Relaxed structures from a DFT study of gaseous Ni(OH)2; name: dihydroxonickel

They can include metastable forms and fragments. An ion may have rearranged or come apart. Learned potentials proposed many of the starting structures.

The neutral form of Ni(OH)2 (2 H, 1 Ni and 2 O atoms, triplet), relaxed in ωB97X-D3(BJ):
5
pbc="F F F"
Ni 0.006 -0.005 -0.002
O -1.163 -1.238 -0.352
H -1.668 -1.366 -1.154
O 1.166 1.234 0.35
H 1.658 1.375 1.158

The cation of Ni(OH)2 (2 H, 1 Ni and 2 O atoms, charge +1, quartet), relaxed in ωB97X-D3(BJ):
5
pbc="F F F"
Ni -0.029 -0.001 0.059
O -1.163 -1.18 -0.375
H -1.722 -1.382 -1.143
O 0.983 1.178 0.727
H 1.932 1.386 0.731

The anion of Ni(OH)2 (2 H, 1 Ni and 2 O atoms, charge -1, doublet), relaxed in ωB97X-D3(BJ):
5
pbc="F F F"
Ni 0 0 -0.001
O -1.199 -1.358 -0.23
H -1.566 -1.297 -1.117
O 1.199 1.357 0.23
H 1.566 1.298 1.118
